Relaxed crystal structures

Y2BeAlBO7 (P21), relaxed in r2SCAN:
{"group": "P2_1", "cell": {"a": 4.706, "b": 7.311, "c": 7.325, "beta": 90.02}, "sites": [["Y", "2a", 0.0008, 0, 0.0954], ["Y", "2a", 0.0129, 0.3263, 0.4234], ["Be", "2a", 0.4475, 0.5298, 0.6134], ["Al", "2a", 0.4984, 0.6624, 0.2443], ["B", "2a", 0.4321, 0.8019, 0.8856], ["O", "2a", 0.2178, 0.0251, 0.3861], ["O", "2a", 0.2621, 0.3071, 0.1043], ["O", "2a", 0.2821, 0.3387, 0.6818], ["O", "2a", 0.2837, 0.5847, 0.4205], ["O", "2a", 0.2859, 0.7421, 0.0628], ["O", "2a", 0.292, 0.9825, 0.8409], ["O", "2a", 0.3191, 0.6775, 0.7507]]}

Y3BeBS7 (P63), relaxed in r2SCAN:
{"group": "P6_3", "cell": {"a": 9.403, "c": 6.264}, "sites": [["Y", "6c", 0.1586, 0.3932, 0.25], ["B", "2a", 0, 0, 0.365], ["Be", "2b", "1/3", "2/3", 0.6638], ["S", "6c", 0.2222, 0.1283, 0.3478], ["S", "6c", 0.5251, 0.0978, 0.031], ["S", "2b", "1/3", "2/3", 0.01]]}

Li3YB2N4 (P-3m1), relaxed in r2SCAN:
{"group": "P-3m1", "cell": {"a": 3.607, "c": 9.87}, "sites": [["Y", "1a", 0, 0, 0], ["N", "2d", "1/3", "2/3", 0.118], ["B", "2d", "1/3", "2/3", 0.2538], ["N", "2d", "1/3", "2/3", 0.3888], ["Li", "2d", "1/3", "2/3", 0.5983], ["Li", "1b", 0, 0, 0.5]]}

Na2LiY2B3N6 (Pn-3m), relaxed in r2SCAN:
{"group": "Pn-3m", "origin": 1, "cell": {"a": 6.95}, "sites": [["Li", "2a", 0, 0, 0], ["Y", "4b", 0.25, 0.25, 0.25], ["Na", "4c", 0.75, 0.75, 0.75], ["B", "6d", 0, 0.5, 0.5], ["N", "12g", 0.309, 0, 0]]}

Y2Mg2B2N5Cl (R-3m), relaxed in r2SCAN:
{"group": "R-3m", "cell": {"a": 3.492, "c": 47.458}, "sites": [["N", "3a", 0, 0, 0], ["Y", "6c", 0, 0, 0.3633], ["N", "6c", 0, 0, 0.2783], ["B", "6c", 0, 0, 0.2502], ["N", "6c", 0, 0, 0.222], ["Mg", "6c", 0, 0, 0.1256], ["Cl", "3b", 0, 0, 0.5]]}

Ca2YB2N4Cl (P-3m1), relaxed in r2SCAN:
{"group": "P-3m1", "cell": {"a": 3.723, "c": 13.394}, "sites": [["Y", "1a", 0, 0, 0], ["N", "2d", "1/3", "2/3", 0.0835], ["B", "2d", "1/3", "2/3", 0.1835], ["N", "2d", "1/3", "2/3", 0.2831], ["Ca", "2d", "1/3", "2/3", 0.6532], ["Cl", "1b", 0, 0, 0.5]]}

LiYMgB2N4 (P2/m), relaxed in r2SCAN:
{"group": "P2/m", "cell": {"a": 6.24, "b": 3.598, "c": 10.131, "beta": 90.39}, "sites": [["Y", "1a", 0, 0, 0], ["Y", "1e", 0.5, 0.5, 0], ["N", "2m", 0.3339, 0, 0.1165], ["B", "2m", 0.3353, 0, 0.2491], ["N", "2m", 0.3424, 0, 0.3801], ["N", "2n", 0.8353, 0.5, 0.1136], ["B", "2n", 0.8345, 0.5, 0.2454], ["N", "2n", 0.8293, 0.5, 0.3768], ["Mg", "2m", 0.3246, 0, 0.5827], ["Li", "2n", 0.8396, 0.5, 0.5895]]}

YMg2B2N4Br (P-3m1), relaxed in r2SCAN:
{"group": "P-3m1", "cell": {"a": 3.533, "c": 13.252}, "sites": [["Y", "1a", 0, 0, 0], ["N", "2d", "1/3", "2/3", 0.0897], ["B", "2d", "1/3", "2/3", 0.1904], ["N", "2d", "1/3", "2/3", 0.2914], ["Mg", "2d", "1/3", "2/3", 0.6583], ["Br", "1b", 0, 0, 0.5]]}

LiYMgBN3 (P3m1), relaxed in r2SCAN:
{"group": "P3m1", "cell": {"a": 3.507, "c": 8.186}, "sites": [["Y", "1a", 0, 0, 0], ["N", "1b", "1/3", "2/3", 0.1754], ["Mg", "1c", "2/3", "1/3", 0.2867], ["Li", "1b", "1/3", "2/3", 0.5225], ["N", "1c", "2/3", "1/3", 0.5319], ["B", "1c", "2/3", "1/3", 0.6928], ["N", "1c", "2/3", "1/3", 0.8571]]}

Li2Y(BH4)S2 (P3), relaxed in r2SCAN0:
{"group": "P3", "cell": {"a": 3.922, "c": 9.397}, "sites": [["Y", "1a", 0, 0, 0], ["S", "1b", "1/3", "2/3", 0.1649], ["Li", "1c", "2/3", "1/3", 0.325], ["B", "1a", 0, 0, 0.5047], ["H", "1a", 0, 0, 0.6337], ["H", "3d", 0.2658, 0.9538, 0.4633], ["Li", "1b", "1/3", "2/3", 0.6587], ["S", "1c", "2/3", "1/3", 0.8395]]}

K2Y3BO4N2 (R-3m), relaxed in r2SCAN:
{"group": "R-3m", "cell": {"a": 3.503, "c": 52.135}, "sites": [["Y", "3a", 0, 0, 0], ["O", "6c", 0, 0, 0.3115], ["K", "6c", 0, 0, 0.3923], ["O", "6c", 0, 0, 0.0963], ["Y", "6c", 0, 0, 0.2153], ["N", "6c", 0, 0, 0.4745], ["B", "3b", 0, 0, 0.5]]}

K2Y3BO4N2 (R-3m), relaxed in r2SCAN0:
{"group": "R-3m", "cell": {"a": 3.49, "c": 51.953}, "sites": [["Y", "3a", 0, 0, 0], ["O", "6c", 0, 0, 0.3116], ["K", "6c", 0, 0, 0.3923], ["O", "6c", 0, 0, 0.0963], ["Y", "6c", 0, 0, 0.2153], ["N", "6c", 0, 0, 0.4745], ["B", "3b", 0, 0, 0.5]]}

Rb2Y3BO4N2 (R-3m), relaxed in r2SCAN0:
{"group": "R-3m", "cell": {"a": 3.507, "c": 53.785}, "sites": [["Y", "3a", 0, 0, 0], ["O", "6c", 0, 0, 0.3124], ["Rb", "6c", 0, 0, 0.3932], ["O", "6c", 0, 0, 0.099], ["Y", "6c", 0, 0, 0.2135], ["N", "6c", 0, 0, 0.4754], ["B", "3b", 0, 0, 0.5]]}

Cs2Y3BO4N2 (R-3m), relaxed in r2SCAN0:
{"group": "R-3m", "cell": {"a": 3.542, "c": 55.826}, "sites": [["Y", "3a", 0, 0, 0], ["O", "6c", 0, 0, 0.3135], ["Cs", "6c", 0, 0, 0.3942], ["O", "6c", 0, 0, 0.1019], ["Y", "6c", 0, 0, 0.2116], ["N", "6c", 0, 0, 0.4762], ["B", "3b", 0, 0, 0.5]]}

Rb2Y3BO4N2 (R-3m), relaxed in r2SCAN:
{"group": "R-3m", "cell": {"a": 3.52, "c": 54.028}, "sites": [["Y", "3a", 0, 0, 0], ["O", "6c", 0, 0, 0.3124], ["Rb", "6c", 0, 0, 0.3933], ["O", "6c", 0, 0, 0.099], ["Y", "6c", 0, 0, 0.2134], ["N", "6c", 0, 0, 0.4753], ["B", "3b", 0, 0, 0.5]]}

Rb2Y3BO4N2 (P63/mmc), relaxed in r2SCAN:
{"group": "P6_3/mmc", "cell": {"a": 3.519, "c": 36.004}, "sites": [["Y", "2a", 0, 0, 0], ["O", "4f", "1/3", "2/3", 0.0314], ["Rb", "4f", "1/3", "2/3", 0.5899], ["O", "4f", "1/3", "2/3", 0.1484], ["Y", "4e", 0, 0, 0.1798], ["N", "4f", "1/3", "2/3", 0.713], ["B", "2d", "1/3", "2/3", 0.75]]}
